Relaxed point defects in NiAgNb2Se6 (R3m)

Each is one defect in a periodic cell, named by the atoms that it adds and removes. Nearby atoms may have rearranged, and its site needn't be the most stable one. Unless it was free, the lattice is the bulk crystal's, which may come from another functional.

One Se vacancy (Ag7Nb14Ni7Se41), relaxed in r2SCAN+rVV10:
69
Lattice="7.001 6.063 0 -8.7512 3.0315 0 -8.7512 -17.1785 19.1451" pbc="T T T"
Ni 0.001 0.018 0.845
Ni -5.26 3.012 0.796
Ni -1.755 3.067 0.845
Ni 1.704 3.079 0.796
Ni -3.467 6.111 0.797
Ni -0.006 6.088 0.832
Ni 3.483 6.085 0.843
Se -1.782 -1.029 2.066
Se 0.044 2.047 2.067
Se -6.972 2.075 2.073
Se -3.536 2.09 2.065
Se 1.752 5.031 2.073
Se -1.8 5.095 2.073
Se -7.013 -1.993 4.931
Se -3.52 -1.999 4.923
Se -0.017 -1.996 4.928
Se -1.769 1.048 4.92
Se 1.751 1.047 4.922
Se -5.264 1.051 4.931
Se -3.521 4.077 4.924
Nb -8.775 -2.983 6.543
Nb -7.007 0.031 6.544
Nb -3.525 0.021 6.535
Nb -0.001 0.038 6.524
Nb -5.268 -3 6.557
Nb -1.774 -3.005 6.552
Nb 3.493 0.035 6.561
Se -8.761 -5.025 8.17
Se -5.275 -5.031 8.226
Se -1.758 -5.013 8.247
Se -7.027 -1.985 8.228
Se -3.521 -1.986 8.231
Se -0.012 -1.974 8.196
Se -5.253 1.03 8.228
Ag -3.52 -6.085 10.107
Ag -10.357 -5.99 10.129
Ag -7.123 -6.024 10.135
Ag -8.739 -3.136 10.122
Ag -5.346 -3.052 10.111
Ag -1.713 -2.852 10.118
Ag 1.688 -2.94 10.11
Se -12.267 -9.068 12.627
Se -8.761 -9.059 12.629
Se -5.27 -9.064 12.629
Se -10.511 -6.032 12.641
Se -3.521 -6.035 12.624
Se -0.013 -6.042 12.636
Se -7.016 -6.035 12.653
Nb -8.771 -11.084 14.264
Nb -5.263 -11.086 14.276
Nb -10.518 -8.06 14.276
Nb -7.014 -8.061 14.291
Nb -3.521 -8.055 14.275
Nb -8.767 -5.023 14.297
Nb -5.259 -5.019 14.285
Se -10.505 -12.101 15.897
Se -7.021 -12.083 15.898
Se -12.267 -9.063 15.9
Se -8.774 -9.075 15.9
Se -5.261 -9.07 15.902
Se -1.772 -9.07 15.9
Se -7.01 -6.035 15.914
Se -8.807 -13.09 18.726
Se -7.004 -10.132 18.725
Se -10.465 -10.05 18.725
Se -10.508 -16.143 18.765
Se -5.254 -13.161 18.796
Se -15.721 -13.083 18.795
Se -12.303 -13.09 18.797
